Relaxed structures from a DFT study of Re on Rh's site in Rh (Fm-3m)

They can include metastable forms and reference structures, such as a clean host or a free molecule. Learned potentials proposed many of the starting structures, and made any amorphous part.

A periodic cell (ReRh107), relaxed in PBEsol:
108
Lattice="0 0 11.3391 11.3391 0 0 0 11.3391 0" pbc="T T T"
Rh 1.888 0.004 1.885
Rh 5.681 0.003 1.873
Rh 9.433 0.003 1.873
Rh 3.78 1.893 1.886
Rh 7.557 1.878 1.872
Rh 11.335 1.893 1.886
Rh 1.887 3.781 1.888
Rh 5.668 3.781 1.886
Rh 9.446 3.781 1.886
Rh 3.78 5.673 1.888
Rh 7.557 5.673 1.885
Rh 11.334 5.673 1.888
Rh 1.887 7.564 1.888
Rh 5.668 7.565 1.886
Rh 9.447 7.565 1.886
Rh 3.779 9.452 1.886
Rh 7.557 9.466 1.873
Rh 11.335 9.453 1.886
Rh 0.011 0.003 3.79
Rh 3.764 0.003 3.79
Rh 7.557 0.003 3.783
Rh 1.887 1.894 3.774
Rh 5.668 1.894 3.773
Rh 9.447 1.894 3.774
Rh 3.778 3.782 3.774
Rh 7.558 3.797 3.791
Rh 11.336 3.782 3.775
Rh 1.887 5.673 3.778
Rh 5.665 5.672 3.774
Rh 9.449 5.673 3.774
Rh 7.557 7.549 3.791
Rh 3.778 7.564 3.775
Rh 11.335 7.565 3.775
Rh 1.888 9.451 3.774
Rh 5.668 9.452 3.773
Rh 9.447 9.452 3.773
Rh 1.888 0.004 5.665
Rh 5.668 0.003 5.666
Rh 9.446 0.003 5.666
Rh 3.78 1.895 5.666
Rh 7.557 1.891 5.666
Rh 11.334 1.895 5.666
Rh 1.888 3.785 5.666
Rh 5.666 3.781 5.666
Rh 9.449 3.781 5.666
Rh 3.777 5.673 5.666
Rh 7.557 5.673 5.665
Rh 11.337 5.673 5.666
Rh 1.887 7.561 5.666
Rh 5.665 7.565 5.666
Rh 9.449 7.566 5.666
Rh 3.779 9.45 5.666
Rh 7.557 9.455 5.666
Rh 11.335 9.451 5.666
Rh 0.012 0.004 7.542
Rh 3.763 0.003 7.542
Rh 7.557 0.003 7.549
Rh 7.557 3.797 7.541
Rh 7.557 7.548 7.542
Rh 1.888 1.894 7.558
Rh 5.668 1.893 7.558
Rh 9.447 1.894 7.558
Rh 3.778 3.782 7.557
Rh 11.337 3.782 7.557
Rh 1.888 5.673 7.555
Rh 5.666 5.673 7.558
Rh 9.449 5.673 7.558
Rh 3.778 7.564 7.556
Rh 11.336 7.564 7.557
Rh 1.887 9.452 7.558
Rh 5.668 9.453 7.558
Rh 9.446 9.453 7.558
Rh 1.888 0.003 9.448
Rh 3.78 1.894 9.445
Rh 11.335 1.893 9.445
Rh 1.888 3.781 9.444
Rh 5.668 3.78 9.445
Rh 9.447 3.78 9.445
Rh 3.78 5.673 9.444
Rh 7.558 5.673 9.448
Rh 11.334 5.673 9.444
Rh 1.888 7.565 9.445
Rh 5.668 7.565 9.445
Rh 9.447 7.566 9.445
Rh 3.779 9.452 9.445
Rh 11.335 9.453 9.445
Rh 5.68 0.002 9.459
Rh 9.434 0.003 9.459
Rh 7.557 1.879 9.46
Rh 7.558 9.466 9.459
Rh 0.004 0.003 11.335
Rh 3.771 0.003 11.336
Re 7.558 0.003 11.335
Rh 1.888 1.891 11.335
Rh 5.681 1.88 11.336
Rh 9.433 1.88 11.336
Rh 0.012 3.797 11.336
Rh 3.763 3.797 11.336
Rh 7.557 3.79 11.335
Rh 1.888 5.673 11.334
Rh 5.668 5.673 11.335
Rh 9.446 5.673 11.335
Rh 0.011 7.549 11.335
Rh 3.764 7.549 11.336
Rh 7.557 7.556 11.335
Rh 1.888 9.455 11.336
Rh 5.681 9.465 11.336
Rh 9.434 9.465 11.336
